Relaxed structures: amorphous SiO2/HfO2 with an oxide layer of 75% Ca and 25% Al

Each slab has the added oxide between SiO2 below and HfO2 above. Learned potentials melted, quenched and relaxed it. DFT then relaxed only its middle, for up to 12 steps.

A slab (Al2Ca6Hf24O105Si24), relaxed in r2SCAN:
161
Lattice="10.5 0 0 0 10.5 0 0 0 29" pbc="T T F"
O 6.786 10.088 5.425
O 9.535 0.22 5.63
O 4.285 0.281 5.618
O 1.712 0.873 5.553
O 4.627 8.132 5.684
O 4.343 5.45 5.932
O 7.779 2.079 5.984
O 3.583 2.873 5.977
O 2.183 6.984 6
Si 5.308 9.598 6.035
Si 8.001 0.454 6.163
Si 3.167 1.306 6.186
O 9.868 6.897 6.309
Si 0.483 0.132 6.365
Si 3.774 6.914 6.396
O 8.024 4.979 6.576
O 0.832 9.074 6.638
Si 4.42 4.039 6.76
Si 0.841 7.464 6.787
Si 7.532 3.424 6.908
O 5.934 3.531 6.966
Si 8.569 6.41 7.198
O 7.524 7.674 7.44
O 5.565 9.463 7.632
O 7.997 10.326 7.692
O 0.487 0.898 7.811
O 3.092 1.121 7.791
O 3.866 6.94 8.04
Si 7.041 9.083 8.194
O 8.294 2.97 8.259
O 3.903 4.361 8.274
O 1.005 6.893 8.311
O 9.058 6.115 8.709
Si 1.804 0.98 8.756
Si 3.947 5.738 9.147
Si 10.305 6.845 9.409
O 1.805 2.401 9.529
O 6.858 8.569 9.726
Si 8.426 2.869 9.896
O 5.295 6.225 9.942
O 2.015 10.345 9.882
O 9.944 8.317 10.021
O 2.679 5.701 10.159
O 9.975 3.013 10.356
O 7.692 4.152 10.516
O 7.882 1.513 10.611
O 0.106 5.897 10.656
Si 6.232 7.356 10.652
Si 0.936 2.643 10.847
O 7.437 6.537 11.358
Si 1.905 10.48 11.517
Si 10.022 8.829 11.577
Si 2.448 5.192 11.683
O 1.007 1.327 11.806
O 1.655 3.76 11.774
O 5.426 8.172 11.829
Si 7.686 5.007 11.886
O 1.074 9.149 11.945
O 9.119 10.086 11.876
Si 8.071 0.853 12.126
Si 10.328 6.112 12.236
O 3.881 5.247 12.319
O 3.192 10.382 12.42
O 6.698 10.491 12.472
O 4.625 2.395 12.573
O 9.205 5.008 12.636
O 9.753 7.576 12.582
O 1.409 6.016 12.72
O 6.61 4.421 12.879
Si 6.12 9.084 13.034
Al 4.924 4.031 13.072
O 8.496 1.822 13.301
Ca 3.247 8.097 13.406
O 7.213 8.135 13.783
Hf 4.339 1.011 13.878
O 4.955 9.52 14.048
Ca 1.363 3.243 14.267
O 5.053 6.752 14.538
O 4.196 4.1 14.629
Si 6.624 6.954 14.912
O 2.76 1.614 15.013
Ca 8.25 3.538 15.056
O 7.582 5.71 15.051
O 2.358 7.376 15.276
O 5.42 1.667 15.446
Ca 8.726 9.007 15.538
Hf 3.65 5.872 15.795
O 10.399 3.205 15.932
O 2.195 4.497 15.921
O 0.267 9.233 16.107
O 6.731 7.941 16.206
Hf 3.948 2.885 16.301
Ca 1.151 0.828 16.93
O 4.983 4.623 16.942
Hf 1.385 7.904 17.062
Al 0.851 4.18 17.16
O 0.417 6.03 17.373
O 3.128 6.632 17.601
O 8.15 9.678 17.637
Ca 6.53 0.93 17.661
O 2.24 2.864 17.704
O 7.656 3.003 17.683
O 2.438 9.566 17.695
O 8.04 6.226 17.92
O 4.672 2.005 18.02
Hf 6.812 8.092 18.208
Hf 6.563 4.712 18.325
O 5.416 9.529 18.542
O 10.212 1.017 18.706
O 10.332 4.105 18.729
O 5.653 6.6 18.805
O 10.454 8.096 18.841
Hf 9.632 6.121 19.023
Hf 9.003 2.647 19.252
Hf 3.598 9.689 19.278
Hf 9.301 9.789 19.31
Hf 3.488 2.816 19.384
Hf 3.817 6.069 19.401
O 5.037 4.261 19.554
O 7.886 0.946 19.809
O 2.512 4.571 19.84
O 7.982 8.143 19.84
O 2.791 0.953 19.862
O 7.968 4.446 19.852
O 2.92 7.914 19.88
O 3.909 2.73 21.48
O 9.16 2.726 21.476
O 3.91 6.229 21.478
O 9.159 6.225 21.476
O 3.909 9.727 21.479
O 9.159 9.725 21.477
O 1.381 2.726 21.675
O 6.632 2.725 21.673
O 1.381 6.228 21.673
O 6.63 6.226 21.672
O 1.381 9.728 21.674
O 6.63 9.726 21.672
Hf 2.494 0.977 21.963
Hf 7.744 0.976 21.959
Hf 2.494 4.479 21.962
Hf 7.745 4.476 21.959
Hf 2.495 7.978 21.961
Hf 7.744 7.977 21.959
Hf 5.159 2.726 23.064
Hf 10.407 2.725 23.062
Hf 5.157 6.225 23.062
Hf 10.406 6.225 23.062
Hf 5.158 9.725 23.063
Hf 10.408 9.725 23.063
O 3.86 0.979 23.437
O 9.109 0.979 23.434
O 3.86 4.483 23.438
O 9.11 4.478 23.435
O 3.861 7.979 23.438
O 9.11 7.977 23.434
O 1.052 0.975 23.486
O 6.302 0.976 23.485
O 1.051 4.476 23.484
O 6.302 4.475 23.484
O 1.052 7.976 23.486
O 6.303 7.975 23.482

A slab (Al2Ca6Hf24O105Si24), relaxed in r2SCAN:
161
Lattice="10.5 0 0 0 10.5 0 0 0 28" pbc="T T F"
O 10.209 9.089 5.044
O 7.659 10.104 5.034
O 9.969 1.146 5.131
O 5.818 1.536 5.149
O 5.078 9.391 5.109
O 4.571 6.675 5.225
O 2.568 8.235 5.244
O 1.618 2.688 5.394
Si 6.171 0 5.61
O 4.926 4.071 5.595
O 2.42 5.132 5.635
Si 9.177 10.267 5.564
Si 4.148 8.184 5.698
O 7.561 3.459 5.783
Si 1.2 8.951 5.758
O 1.77 10.483 5.77
Si 0.911 1.338 5.9
Si 6.017 2.934 5.988
Si 4.015 5.354 6.013
Si 1.333 4.062 6.229
O 10.188 4.301 6.235
Si 8.727 3.839 6.873
O 0.701 8.116 7.062
O 6.209 0.022 7.24
O 9.097 10.41 7.204
O 4.386 8.223 7.321
O 0.667 1.459 7.5
O 5.759 2.565 7.559
O 4.184 5.686 7.622
O 8.077 5.046 7.734
O 8.884 2.545 7.846
O 1.819 3.884 7.75
Si 9.695 1.157 8.09
Si 5.887 1.155 8.35
Si 4.749 7.035 8.381
O 6.361 6.863 8.591
Si 0.97 7.788 8.597
O 1.368 6.198 8.719
Si 7.372 5.709 9.032
Si 1.787 4.697 9.111
O 2.133 8.703 9.198
O 4.536 0.973 9.261
O 7.056 0.928 9.497
O 10.175 7.955 9.536
O 9.633 0.911 9.68
O 6.449 4.679 9.83
O 4.304 7.508 9.858
O 3.162 4.498 9.991
O 0.929 3.753 10.204
O 8.321 6.316 10.16
Si 8.29 1.31 10.51
Si 2.933 8.209 10.534
Si 4.424 1.515 10.811
O 8.093 2.92 10.776
Si 9.513 7.195 10.823
O 5.316 2.846 10.959
Si 2.335 3.593 11.113
Si 6.64 3.711 11.089
O 2.912 2.061 11.235
O 2.271 7.057 11.372
O 3.397 9.399 11.439
O 10.388 6.017 11.517
Ca 5.621 8.834 11.478
O 8.946 8.336 11.802
O 5.069 0.577 11.919
O 8.371 0.693 11.994
Al 1.426 6.017 12.392
Ca 9.273 4.212 12.534
O 2.09 4.383 12.478
O 6.872 4.183 12.592
O 0.638 9.578 13.153
O 6.966 9.379 13.285
Hf 8.952 9.627 13.328
Ca 2.88 0.04 13.365
O 5.225 7.561 13.368
Ca 6.386 1.153 13.551
O 8.676 6.07 13.63
O 0.985 6.759 13.915
Ca 6.556 5.829 14.217
Si 0.8 8.372 14.234
Si 5.801 8.743 14.313
O 0.216 4.1 14.573
O 4.88 10.05 14.559
O 1.989 1.855 14.738
O 9.761 8.33 14.817
O 8.088 0.633 14.958
O 2.113 8.687 15.137
Hf 9.741 5.878 15.176
Si 1.384 3.227 15.362
O 6.68 7.978 15.463
O 8.204 4.449 15.57
O 2.51 4.212 15.994
Hf 7.448 0.881 16.79
O 0.703 2.669 16.814
Ca 2.095 0.745 16.864
O 6.156 2.654 16.925
O 0.85 6.177 16.947
O 8.826 6.634 16.892
Hf 1.995 8.011 17.076
O 0.662 9.533 17.074
O 6.091 9.868 17.106
O 6.3 5.955 17.167
Hf 7.536 4.207 17.343
Hf 7.358 8.043 17.383
O 8.511 9.854 17.53
Al 2.307 4.958 17.572
O 8.595 2.26 17.733
O 3.289 6.511 17.696
O 3.334 9.223 17.735
O 3.756 1.175 18.343
O 3.774 4.246 18.452
Hf 4.991 2.652 18.634
Hf 10.321 2.812 18.569
O 9.057 4.542 18.646
Hf 4.977 5.988 18.622
Hf 10.044 6.306 18.588
Hf 4.889 9.953 18.642
Hf 10.101 9.57 18.685
O 1.109 4.521 18.978
O 5.932 7.942 18.967
O 8.824 7.886 19.014
O 0.59 0.945 19.061
O 0.962 7.914 19.057
O 6.258 1.011 19.159
O 6.258 4.362 19.152
O 5.033 2.701 20.758
O 10.282 2.699 20.753
O 5.036 6.2 20.757
O 10.287 6.202 20.756
O 5.036 9.703 20.758
O 10.285 9.704 20.756
O 2.311 2.701 20.956
O 7.561 2.7 20.953
O 2.315 6.199 20.954
O 7.564 6.201 20.951
O 2.314 9.701 20.954
O 7.562 9.701 20.96
Hf 1.2 0.95 21.239
Hf 6.45 0.951 21.243
Hf 1.2 4.451 21.24
Hf 6.45 4.45 21.24
Hf 1.202 7.95 21.24
Hf 6.452 7.95 21.242
Hf 3.786 2.7 22.345
Hf 9.037 2.699 22.341
Hf 3.788 6.199 22.344
Hf 9.037 6.199 22.341
Hf 3.788 9.701 22.343
Hf 9.04 9.699 22.345
O 5.084 0.952 22.715
O 10.336 0.951 22.713
O 5.083 4.449 22.714
O 10.333 4.45 22.711
O 5.085 7.949 22.714
O 10.335 7.952 22.712
O 2.642 0.951 22.767
O 7.894 0.952 22.769
O 2.641 4.451 22.769
O 7.892 4.45 22.764
O 7.893 7.948 22.768
O 2.644 7.951 22.766

A slab (Al2Ca6Hf24O105Si24), relaxed in r2SCAN:
161
Lattice="10.5 0 0 0 10.5 0 0 0 29" pbc="T T F"
O 7.376 3.233 5.18
O 6.539 0.26 5.588
Si 7.037 1.801 5.965
O 9.09 5.178 6.08
O 6.461 5.6 6.134
Si 7.638 4.477 6.221
O 8.537 1.467 6.493
O 10.352 9.984 6.549
O 4.227 7.091 6.594
O 5.668 2.308 6.705
O 6.605 8.215 6.652
O 0.634 2.072 6.773
O 10.481 7.232 6.808
Si 6.073 9.755 6.804
O 4.453 9.65 6.941
Si 5.798 6.813 6.963
Si 9.944 0.983 7.079
O 2.06 8.692 7.075
O 3.15 3.108 7.17
O 0.946 4.693 7.182
Si 10.15 5.696 7.205
Si 0.469 8.68 7.325
Si 3.575 8.362 7.411
Si 1.544 3.213 7.511
O 7.687 3.846 7.719
Si 4.573 2.698 7.831
O 6.627 10.364 8.22
O 5.784 6.479 8.57
O 9.738 0.863 8.68
O 5.279 3.87 8.745
O 9.519 5.755 8.699
O 4.537 1.378 8.787
O 0.088 8.867 8.907
O 3.736 7.984 9
O 1.504 2.949 9.099
Si 6.876 3.673 9.103
Si 5.978 0.838 9.352
O 6.953 2.119 9.626
Si 10.494 10.418 9.811
Si 5.085 7.157 9.87
Si 8.98 5.199 10.13
O 7.417 4.72 10.159
O 9.791 3.835 10.429
Si 0.909 3.519 10.535
Ca 1.752 7.971 10.508
O 1.459 10.246 10.482
O 6.422 7.674 10.607
O 5.62 10.396 10.553
O 1.383 5.104 10.847
O 9.552 0.451 11.014
O 4.231 6.441 11.083
O 8.895 6.467 11.117
Si 7.704 7.499 11.631
O 8.442 8.902 11.629
O 1.34 2.595 11.719
Si 5.653 0.229 12.131
Si 8.684 10.37 12.242
O 7.215 0.605 12.429
Ca 2.42 0.894 12.387
Si 1.429 5.552 12.429
O 1.428 7.149 12.499
O 4.723 1.428 12.603
O 5.053 9.312 12.615
Si 4.268 5.943 12.712
O 2.914 5.075 12.992
O 7.237 7.158 13.099
O 5.542 5.069 13.168
O 0.315 4.965 13.448
O 9.463 10.45 13.608
O 4.046 7.247 13.692
Ca 6.209 2.61 13.961
Si 4.412 8.824 14.01
Al 6.888 5.821 14.102
O 8.228 4.688 14.228
O 3.064 9.723 14.29
Si 9.767 4.833 14.728
Ca 1.831 6.876 15.009
O 5.501 9.001 15.144
Al 8.762 0.179 15.197
O 7.37 1.204 15.2
O 10.21 3.501 15.521
O 10.08 6.141 15.661
O 6.369 6.285 15.693
O 4.89 2.95 15.771
O 8.5 8.974 15.829
O 0.793 8.744 15.932
O 1.877 2.057 16.064
O 9.967 0.928 16.215
Hf 2.485 9.828 16.301
Si 0.264 2.279 16.418
O 3.19 7.984 16.464
Hf 6.654 8.464 16.62
Hf 3.285 3.457 16.686
O 2.449 5.277 16.712
Hf 9.819 7.808 16.904
Ca 6.572 1.847 17.121
O 4.13 0.004 17.293
O 7.708 4.025 17.587
Hf 6.574 5.634 17.573
O 7.98 7.074 17.59
O 6.978 10.059 17.748
O 4.688 4.773 17.814
O 0.224 2.722 18.021
O 5.403 7.404 18.008
Hf 3.44 6.844 18.101
O 1.429 10.461 18.068
O 1.102 7.195 18.364
O 9.659 8.883 18.644
O 2.728 3.008 18.704
Ca 1.109 4.898 18.815
O 8.202 1.766 19.041
O 5.124 1.962 19.034
O 3.161 8.566 19.203
Hf 4.615 10.387 19.172
Hf 1.305 1.52 19.308
Hf 8.256 10.32 19.312
Hf 1.135 8.918 19.426
Hf 8.266 3.715 19.488
Hf 4.537 3.787 19.576
O 6.473 4.789 19.819
O 9.751 4.924 19.918
O 3.145 5.432 19.865
O 10.274 0.311 20.041
O 2.891 0.492 20.064
O 6.423 10.308 20.105
O 1.214 3.954 21.631
O 4.708 3.955 21.63
O 8.211 3.96 21.625
O 1.208 9.206 21.628
O 4.717 9.207 21.626
O 8.207 9.208 21.628
O 1.21 1.23 21.828
O 4.713 1.231 21.821
O 8.211 1.236 21.812
O 1.213 6.48 21.823
O 4.711 6.482 21.819
O 8.21 6.483 21.821
Hf 2.96 0.118 22.111
Hf 6.463 0.115 22.11
Hf 9.958 0.118 22.112
Hf 2.961 5.365 22.116
Hf 6.46 5.367 22.111
Hf 9.96 5.369 22.111
Hf 1.21 2.703 23.215
Hf 4.713 2.7 23.213
Hf 8.21 2.702 23.207
Hf 1.211 7.952 23.211
Hf 4.712 7.952 23.211
Hf 8.21 7.952 23.212
O 2.962 1.552 23.639
O 6.465 1.551 23.636
O 9.956 1.554 23.638
O 2.96 3.993 23.589
O 6.459 3.992 23.581
O 9.959 3.995 23.582
O 2.962 6.804 23.639
O 6.459 6.801 23.638
O 9.96 6.803 23.637
O 2.961 9.245 23.58
O 6.46 9.244 23.586
O 9.956 9.245 23.583

A slab (Al2Ca6Hf24O105Si24), relaxed in r2SCAN:
161
Lattice="10.5 0 0 0 10.5 0 0 0 29" pbc="T T F"
O 6.931 1.698 5.495
O 6.355 4.455 5.725
O 7.755 9.486 5.72
O 8.863 3.273 5.844
O 6.727 7.056 5.995
Si 7.271 3.165 6.139
O 9.401 7.14 6.082
Si 6.895 0.259 6.297
O 0.881 2.665 6.332
O 5.298 10.439 6.299
O 4.234 6.1 6.41
Si 8.002 7.991 6.381
Si 5.842 5.8 6.54
O 1.516 6.285 6.548
O 3.029 1.208 6.917
O 3.01 3.944 6.94
Si 10.006 3.238 6.981
Si 2.876 5.554 7.133
Si 10.464 6.344 7.088
Si 2.219 2.569 7.251
O 10.113 4.796 7.427
Si 4.367 0.51 7.503
O 7.133 3.147 7.752
O 7.339 0.576 7.856
O 8.03 8.326 7.966
O 6.109 5.636 8.127
O 9.803 2.257 8.3
O 5.075 1.674 8.405
O 10.271 7.116 8.512
O 4.183 9.731 8.465
Si 6.678 1.872 8.623
O 2.779 5.827 8.733
O 1.797 2.549 8.831
Si 8.895 7.682 9.171
Si 6.235 6.575 9.445
O 5.825 8.121 9.448
Si 0.353 2.001 9.523
O 7.852 6.527 9.81
Si 4.519 9.042 9.889
O 0.298 0.439 9.962
O 7.08 2.196 10.134
Si 3.405 6.351 10.159
O 3.303 7.955 10.166
O 9.361 8.729 10.288
O 5.039 5.944 10.419
O 0.236 2.985 10.75
Ca 2.504 3.45 11.104
Ca 8.909 4.192 11.116
O 4.714 9.951 11.136
Si 10.035 9.996 11.095
O 4.602 2.607 11.246
O 2.606 5.708 11.366
Si 6.162 2.665 11.452
O 8.79 0.361 11.695
O 6.781 4.077 11.892
O 9.671 5.891 12.12
Ca 1.006 7.173 12.345
O 0.481 9.491 12.276
O 6.556 1.486 12.574
Ca 4.175 0.761 12.776
Ca 5.536 5.645 12.851
Si 8.097 1.087 12.955
O 2.661 2.602 13.101
O 8.903 2.491 13.233
Al 9.045 6.053 13.728
O 7.397 6.729 13.843
O 3.964 4.741 14.183
O 8.227 0.269 14.335
O 10.282 7.125 14.313
Si 2.897 3.51 14.373
Ca 0.416 0.072 14.497
O 2.617 0.275 14.576
O 9.147 4.634 14.732
O 2.335 7.092 14.682
Si 8.932 3.053 14.81
O 5.078 6.998 14.844
O 1.601 4.219 14.983
O 5.132 0.496 15.168
Si 6.641 7.277 15.199
Al 3.632 6.088 15.343
Si 0.915 7.247 15.436
O 10.231 2.41 15.569
O 3.641 2.575 15.569
O 7.503 2.673 15.55
Si 3.61 0.863 15.667
O 7.045 8.822 15.665
Hf 6.967 0.493 15.992
O 0.602 8.758 16.019
O 7.121 6.494 16.519
Hf 0.602 3.995 16.703
O 0.817 6.235 16.719
O 3.274 5.285 16.931
O 3.261 0.597 17.209
O 8.471 1.278 17.344
O 5.701 1.919 17.446
O 9.196 4.118 17.503
O 5.777 4.41 17.489
Hf 4.049 3.363 17.635
O 1.986 2.808 17.652
Hf 7.431 3.18 17.743
Hf 7.4 8.122 17.736
O 9.183 7.023 17.792
O 5.252 7.673 17.783
O 6.545 10.026 17.84
O 2.49 7.942 17.929
Hf 0.268 8.359 17.981
Si 3.955 8.317 18.528
O 8.975 9.313 18.493
O 0.739 10.238 18.538
O 0.709 4.716 18.818
Hf 2.286 5.923 18.847
Hf 2.104 1.137 18.889
Hf 9.305 0.696 19.035
Hf 5.551 0.691 19.081
Hf 9.34 5.55 19.063
Hf 5.718 5.763 19.051
O 4.078 9.749 19.239
O 7.47 4.626 19.291
O 3.895 4.651 19.256
O 3.957 2.006 19.446
O 7.407 1.798 19.529
O 7.205 7.203 19.541
O 0.333 1.96 19.567
O 0.542 7.121 19.573
O 3.953 7.112 19.661
O 2.176 0.718 21.2
O 5.678 0.719 21.199
O 9.174 0.712 21.197
O 2.17 5.967 21.197
O 5.676 5.969 21.195
O 9.179 5.962 21.195
O 2.176 3.243 21.388
O 5.675 3.245 21.386
O 9.175 3.238 21.391
O 2.176 8.493 21.389
O 5.675 8.495 21.386
O 9.177 8.489 21.388
Hf 0.426 2.124 21.68
Hf 3.925 2.128 21.68
Hf 7.425 2.125 21.681
Hf 0.425 7.373 21.681
Hf 3.924 7.379 21.678
Hf 7.425 7.376 21.676
Hf 2.175 4.711 22.779
Hf 5.676 4.712 22.776
Hf 9.176 4.71 22.78
Hf 2.176 9.96 22.781
Hf 5.677 9.961 22.78
Hf 9.176 9.958 22.78
O 3.924 6.003 23.147
O 7.425 6.003 23.148
O 0.423 0.75 23.152
O 3.926 0.752 23.151
O 7.426 0.752 23.155
O 0.427 3.559 23.206
O 3.926 3.562 23.206
O 7.423 3.562 23.206
O 0.423 6 23.156
O 0.426 8.809 23.208
O 3.927 8.811 23.207
O 7.425 8.81 23.203

A slab (Al2Ca6Hf24O105Si24), relaxed in r2SCAN:
161
Lattice="10.5 0 0 0 10.5 0 0 0 29" pbc="T T F"
O 0.493 5.216 5.334
O 2.573 7.153 5.521
O 10.473 7.84 5.777
O 10.097 2.412 5.937
Si 1.056 6.641 5.959
O 5.292 7.533 6.041
O 3.752 9.564 6.074
O 7.954 8.522 6.187
Si 0.107 3.94 6.326
O 7.368 5.939 6.401
Si 3.743 7.962 6.374
O 5.491 1.182 6.54
Si 6.806 7.455 6.657
Si 9.496 8.738 6.729
O 10.063 10.273 6.664
O 2.925 1.389 6.812
Si 4.159 0.345 6.966
Si 9.605 1.288 7.045
O 1.523 3.655 7.03
O 8.011 1.134 7.074
O 6.892 3.44 7.194
O 9.396 4.462 7.263
Si 7.82 4.749 7.427
Si 6.64 1.864 7.471
O 1.114 6.364 7.551
Si 2.595 2.684 7.703
O 3.295 7.754 7.938
O 3.906 3.559 8.022
O 6.683 7.696 8.269
O 9.544 8.254 8.29
O 10.08 1.79 8.539
O 5.128 5.672 8.49
O 4.412 10.347 8.502
Si 2.109 6.927 8.683
O 7.615 5.301 8.945
O 6.284 1.548 9.037
O 2.072 2.208 9.139
Si 4.027 4.717 9.143
Si 6.416 6.373 9.153
O 2.689 5.603 9.417
O 1.38 8.085 9.54
Si 5.234 0.476 9.716
Si 10.278 7.801 9.745
Si 0.598 1.88 9.771
O 0.513 0.409 10.435
O 4.565 4.124 10.537
O 10.415 6.377 10.545
O 6.163 9.956 10.551
O 6.5 6.542 10.74
O 4.166 1.084 10.768
O 0.002 2.948 10.811
O 9.52 8.77 10.844
Ca 6.825 4.239 11.226
O 8.415 0.603 11.333
Si 9.846 10.29 11.367
Si 6.969 0.004 11.856
Al 1.167 5.953 11.911
Si 4.071 4.408 12.125
O 2.876 5.446 12.106
Si 9.96 3.528 12.263
O 8.626 4.38 12.251
Si 4.319 1.414 12.353
Ca 8.021 7.347 12.384
O 6.014 1.262 12.507
O 3.59 2.869 12.549
O 0.642 4.496 12.751
O 10.446 10.251 12.844
O 5.391 4.647 12.972
O 0.993 7.301 12.971
O 7.202 9.4 12.961
O 9.86 2.304 13.339
O 3.642 0.414 13.409
Si 10.32 0.887 14.01
O 9.274 7.444 14.422
Ca 1.981 3.824 14.548
Si 0.464 7.27 14.477
O 1.298 1.212 14.603
Ca 6.767 0.418 14.876
Si 2.917 0.834 14.883
O 9.185 0.342 14.996
O 3.534 2.243 15.288
O 0.736 5.889 15.286
O 0.791 8.576 15.409
Ca 5.174 4.04 15.505
O 3.002 10.053 15.833
Ca 9.059 5.459 15.889
O 6.57 2.23 16.005
O 3.108 5.059 15.992
Hf 9.233 8.933 16
O 6.929 5.335 16.296
O 7.294 9.317 16.317
O 9.109 7.382 17.235
Hf 1.798 9.272 17.276
Hf 1.788 5.44 17.358
O 10.406 4.443 17.457
O 10.321 9.964 17.459
O 1.175 7.367 17.85
O 5.339 0.308 17.863
Hf 6.514 2.1 17.937
O 5.267 3.85 17.873
O 5.922 7.371 18.126
O 2.181 0.56 18.232
O 2.281 3.584 18.199
Hf 6.746 5.402 18.209
Hf 6.755 9.29 18.251
O 7.888 0.678 18.492
O 7.837 3.525 18.537
O 3.282 8.878 18.682
Al 1.705 2.098 18.843
O 3.198 5.804 18.883
Hf 9.93 7.348 19.134
Hf 9.596 0.061 19.321
Hf 9.605 4.123 19.258
O 8.443 5.838 19.251
Hf 4.023 0.333 19.394
Hf 3.992 3.863 19.421
Hf 4.36 7.337 19.409
O 8.4 8.879 19.363
O 0.077 2.079 19.569
O 5.441 2.079 19.797
O 5.471 5.501 19.906
O 0.404 5.619 19.852
O 0.405 9.081 19.878
O 5.461 9.204 19.914
O 2.989 2.077 20.02
O 4.358 0.343 21.495
O 9.609 0.34 21.491
O 4.358 3.847 21.497
O 9.61 3.842 21.487
O 4.357 7.343 21.498
O 9.607 7.341 21.488
O 1.638 0.34 21.694
O 6.888 0.339 21.681
O 1.639 3.838 21.691
O 6.888 3.84 21.682
O 1.638 7.341 21.693
O 6.885 7.337 21.689
Hf 0.525 2.089 21.976
Hf 5.773 2.089 21.972
Hf 0.526 5.59 21.973
Hf 5.771 5.587 21.98
Hf 0.524 9.089 21.976
Hf 5.773 9.09 21.975
Hf 3.112 0.34 23.082
Hf 8.359 0.337 23.073
Hf 3.111 3.839 23.084
Hf 8.361 3.837 23.072
Hf 3.111 7.34 23.084
Hf 8.362 7.336 23.074
O 4.408 2.093 23.449
O 9.656 2.092 23.447
O 9.657 5.587 23.444
O 9.657 9.086 23.447
O 1.966 2.09 23.508
O 7.215 2.087 23.496
O 1.965 5.59 23.503
O 4.408 5.59 23.459
O 7.216 5.585 23.502
O 1.967 9.09 23.507
O 4.41 9.092 23.453
O 7.216 9.091 23.497

A slab (Al2Ca6Hf24O105Si24), relaxed in r2SCAN:
161
Lattice="10.5 0 0 0 10.5 0 0 0 29" pbc="T T F"
O 1.396 0.926 5.434
O 4.021 1.155 5.476
O 2.792 8.955 5.481
O 6.609 2.054 5.629
O 0.823 3.657 5.739
Si 2.76 0.124 5.894
O 9.337 1.757 5.881
O 4.261 6.503 5.931
O 4.731 3.863 6.004
Si 0.438 2.083 6.124
Si 5.057 2.26 6.162
O 1.676 6.366 6.328
Si 2.963 7.455 6.311
O 9.622 5.495 6.54
Si 7.914 2.068 6.634
Si 0.707 5.04 6.678
Si 5.08 5.308 6.729
O 6.716 5.609 6.742
O 8.079 3.522 7.338
Si 8.201 5.135 7.311
O 2.84 0.066 7.513
O 0.707 1.94 7.706
O 7.493 1.018 7.825
O 5.08 1.998 7.775
O 3.342 8.028 7.789
O 5.368 9.921 8.088
O 1.086 4.467 8.19
O 4.499 5.243 8.258
Si 3.788 9.513 8.282
Si 6.01 0.874 8.504
O 8.447 5.785 8.768
Si 0.792 3.009 8.909
O 9.906 2.86 9.715
Si 3.947 5.663 9.74
O 9.53 8.15 9.799
O 3.74 9.464 9.899
O 1.974 2.716 9.961
O 2.354 6.002 9.979
Si 8.992 6.622 10.023
O 6.134 1.076 10.098
O 4.75 6.993 10.142
O 9.586 0.237 10.419
O 10.266 5.777 10.536
O 4.22 4.499 10.825
Si 9.598 1.785 10.903
Si 4.541 8.423 10.88
Si 9.785 9.243 11
Si 1.246 5.767 11.134
O 7.764 6.702 11.092
O 8.159 2.213 11.432
O 6.049 8.751 11.357
Si 6.646 1.551 11.606
Si 1.71 2.795 11.567
O 0.807 9.173 11.591
O 0.388 1.934 11.931
O 5.79 2.936 11.924
O 1.438 4.366 11.957
Si 7.283 7.978 12.115
O 3.467 8.318 12.071
O 8.66 8.903 12.14
Si 4.333 3.579 12.167
O 3.127 2.451 12.264
O 1.36 6.82 12.365
Si 1.916 8.372 12.505
Ca 7.082 4.969 12.685
O 6.591 0.564 12.806
O 9.256 5.212 13.437
O 6.857 7.224 13.443
O 4.35 4.427 13.514
O 1.924 8.919 13.997
O 7.561 3.339 14.171
Ca 0.939 5.351 14.294
Si 8.891 4.119 14.563
O 10.29 3.23 14.702
O 2.923 6.566 14.749
Ca 7.087 1.251 14.907
Al 3.82 5.132 15.097
Al 3.033 8.188 15.346
Ca 0.107 9.687 15.291
O 1.291 1.19 15.542
O 9.203 1.028 15.73
O 2.388 4.185 15.733
O 5.172 0.734 15.842
Ca 3.362 1.926 15.752
Si 10.459 2.031 15.829
Ca 6.769 7.229 15.785
O 8.765 4.877 15.98
O 5.282 5.147 16.027
O 4.657 8.556 15.956
O 8.671 8.745 16.154
O 1.795 8.674 16.511
O 10.494 2.833 17.299
Hf 5.169 9.993 17.37
O 3.374 0.613 17.728
O 7.056 0.572 17.677
O 3.759 3.217 17.698
O 6.997 3.309 17.726
Hf 1.92 4.342 17.799
O 0.157 5.497 17.805
O 3.401 5.763 17.824
O 7.164 5.863 17.811
Hf 8.551 9.709 17.827
Hf 8.737 4.411 17.917
O 0.046 10.489 17.945
Hf 5.361 4.568 17.963
O 6.649 8.579 18.119
Hf 1.984 9.679 18.203
O 3.862 8.738 18.59
O 9.033 8.106 19.063
O 1.726 2.905 19.229
Hf 0.012 1.64 19.257
Hf 3.651 1.91 19.332
Hf 7.014 1.863 19.274
Hf 7.202 7.103 19.323
O 8.91 2.924 19.354
Hf 0.054 6.775 19.358
Hf 3.388 7.001 19.354
O 1.54 8.099 19.363
O 5.332 3.123 19.614
O 5.277 0.541 19.671
O 5.304 6.036 19.654
O 8.719 0.439 19.775
O 1.805 0.47 19.85
O 1.797 5.603 19.811
O 8.782 5.644 19.767
O 0.03 1.618 21.434
O 3.54 1.618 21.436
O 7.029 1.619 21.437
O 0.034 6.869 21.434
O 3.538 6.867 21.435
O 7.032 6.869 21.435
O 0.034 4.338 21.623
O 3.536 4.337 21.625
O 7.038 4.338 21.627
O 0.03 9.589 21.638
O 3.533 9.589 21.635
O 7.028 9.588 21.636
Hf 1.782 0.2 21.919
Hf 5.282 0.205 21.924
Hf 8.778 0.201 21.921
Hf 1.786 5.452 21.912
Hf 5.286 5.455 21.912
Hf 8.786 5.453 21.914
Hf 0.032 2.865 23.017
Hf 3.534 2.866 23.019
Hf 7.034 2.867 23.021
Hf 0.031 8.112 23.024
Hf 3.532 8.113 23.024
Hf 7.029 8.113 23.025
O 1.782 1.566 23.391
O 5.282 1.57 23.4
O 8.779 1.567 23.393
O 1.783 4.008 23.437
O 5.285 4.013 23.439
O 8.787 4.011 23.443
O 1.782 6.813 23.39
O 5.283 6.815 23.394
O 8.782 6.815 23.392
O 1.782 9.256 23.446
O 8.778 9.257 23.448
O 5.279 9.26 23.453
